Relaxed surfaces of LiMgKSbTlSe4 (R3m)

Miller indices refer to the conventional cell with roughly a = 4.3 Å, c = 45.5 Å. A slab's termination, or an adsorbate's site, needn't be the most stable one. Unless it was free, the lattice is the bulk crystal's, which may come from another functional.

A (0001) slab (2 K, 2 Li, 2 Mg, 2 Sb, 8 Se and 2 Tl atoms), relaxed in r2SCAN+rVV10 with the first 8 atoms held:
18
Lattice="4.2324 0 0 0 7.3307 0 0 0 30.9601" pbc="T T F"
Mg 0 2.444 12.485
Mg 2.116 6.109 12.485
Se 2.116 1.222 13.398
Se 0 4.887 13.398
K 0 0 15.696
K 2.116 3.665 15.696
Se 0 2.444 17.829
Se 2.116 6.109 17.829
Tl 0 0.145 8.109
Se 2.116 6.16 9.943
Se 0 2.401 9.991
Li 0 4.812 10.062
Li 2.116 1.283 10.508
Sb 0 4.757 19.241
Sb 2.116 1.182 19.6
Se 2.116 3.63 21.003
Se 0 0.071 21.079
Tl 0 2.471 22.862

A (11-20) slab (5 K, 5 Li, 5 Mg, 5 Sb, 20 Se and 5 Tl atoms), relaxed in r2SCAN+rVV10 with the first 9 atoms held:
45
Lattice="7.3307 0 0 2.4436 15.4001 0 0 0 24.0248" pbc="T T F"
Se 7.331 0.028 12.012
K 2.444 2.326 12.012
Se 4.887 4.46 12.012
Sb 7.331 6.052 12.012
Se 2.444 7.624 12.012
Tl 4.887 9.81 12.012
Se 7.331 11.994 12.012
Li 2.444 12.474 12.012
Mg 7.331 14.515 12.012
K 2.163 2.318 7.51
Tl 5.036 9.965 7.645
Se 7.263 11.997 7.611
Se 2.306 7.552 7.796
Li 2.372 12.563 7.778
Se 2.471 15.238 7.765
Se 4.65 4.287 7.877
Sb 7.537 6.144 8.032
Mg 7.507 14.377 8.16
Sb 3.771 5.86 9.681
Se 6.065 7.601 9.69
K 6.04 2.249 9.826
Se 3.707 11.887 9.836
Se 3.6 0.069 9.912
Tl 8.649 9.653 9.924
Li 6.172 12.294 9.855
Mg 3.647 14.47 9.875
Se 1.079 4.472 9.954
Se 3.6 0.069 14.113
Se 1.079 4.472 14.071
Tl 8.649 9.653 14.1
Mg 3.647 14.47 14.15
K 6.04 2.249 14.199
Se 3.707 11.887 14.189
Li 6.172 12.294 14.17
Sb 3.771 5.86 14.343
Se 6.065 7.601 14.335
Mg 7.507 14.377 15.865
Sb 7.537 6.144 15.993
Se 4.65 4.287 16.148
Se 2.306 7.552 16.229
Li 2.372 12.563 16.247
Se 2.471 15.238 16.26
Tl 5.036 9.965 16.38
Se 7.263 11.997 16.414
K 2.163 2.318 16.515

A (0001) slab (1 K, 1 Li, 1 Mg, 1 Sb, 4 Se and 1 Tl atoms), relaxed in r2SCAN+rVV10 with the first 3 atoms held:
9
Lattice="4.2324 0 0 -2.1162 3.6654 0 0 0 28.7741" pbc="T T F"
Mg 0 2.444 12.485
Se 2.116 1.222 13.398
K 0 0 15.696
Tl 0 0 7.867
Se 0 2.444 9.924
Li 2.116 1.222 10.555
Se 0 2.444 17.71
Sb 2.116 1.222 19.398
Se 0 0 20.845

A (10-17) slab (4 K, 4 Li, 4 Mg, 4 Sb, 16 Se and 4 Tl atoms), relaxed in r2SCAN+rVV10 with the first 16 atoms held:
36
Lattice="4.2324 0 0 -2.1162 17.6156 0 0 0 27.2324" pbc="T T F"
K 0 0.847 11.562
Se 2.116 3.305 11.594
Se 0 15.861 11.609
Sb 0 5.291 11.889
Se 2.116 7.259 12.194
Tl 0 9.763 12.201
Se 2.116 12.265 12.209
Li 0 13.278 13.044
Mg 0 16.249 14.189
Se 0 0.025 14.814
K 2.116 2.627 14.766
Se 0 5.085 14.798
Sb 2.116 7.07 15.093
Se 0 9.038 15.398
Tl 2.116 11.542 15.405
Se 0 14.045 15.413
K 0 16.75 8.228
Se 2.116 14.155 8.384
Se 0 1.548 8.53
Mg 0 12.733 8.453
Sb 2.116 3.397 8.926
Tl 2.116 7.751 8.992
Se 0 10.348 8.995
Se 0 5.426 9.09
Li 2.116 11.077 10.025
Mg 2.116 14.485 10.993
Li 2.116 15.162 16.285
Mg 0 0.545 17.375
Se 2.116 6.857 17.79
Se 2.116 1.84 18.007
Sb 0 8.965 18.068
K 0 4.389 18.152
Se 2.116 10.785 18.373
Tl 0 13.507 18.577
Se 2.116 15.948 18.689
Li 0 17.129 19.237

A (1 0 -1 10) slab (4 K, 4 Li, 4 Mg, 4 Sb, 16 Se and 4 Tl atoms), relaxed in r2SCAN+rVV10 with the first 11 atoms held:
36
Lattice="4.2324 0 0 0 19.6581 0 0 0 26.903" pbc="T T F"
Se 2.116 3.734 11.544
Se 0 0.284 12.721
Tl 2.116 17.472 13.121
Li 2.116 1.419 13.38
Sb 2.116 13.009 13.543
Se 0 15 13.523
Se 0 11.002 13.576
K 2.116 8.571 13.944
Mg 2.116 4.537 14.026
Se 0 6.012 14.415
Se 2.116 2.562 15.593
Se 0 10.71 7.839
K 2.116 4.234 8.04
Se 0 6.687 7.97
Sb 2.116 8.633 8.006
Se 0 1.544 8.649
Mg 2.116 0.113 8.867
Tl 0 14.96 9.05
Se 2.116 17.448 9.664
Sb 0 11.065 10.415
Se 2.116 13.02 10.528
Se 2.116 8.912 10.622
Li 0 18.22 10.777
Mg 0 2.284 11.145
K 0 6.412 11.083
Tl 0 19.569 15.971
Sb 0 15.324 16.131
Li 0 3.833 16.158
Se 2.116 17.279 16.165
Se 2.116 13.324 16.304
Mg 0 6.973 16.819
K 0 10.911 16.893
Se 2.116 8.314 17.314
Se 0 4.964 18.487
Tl 2.116 2.731 18.618
Li 2.116 6.284 18.867
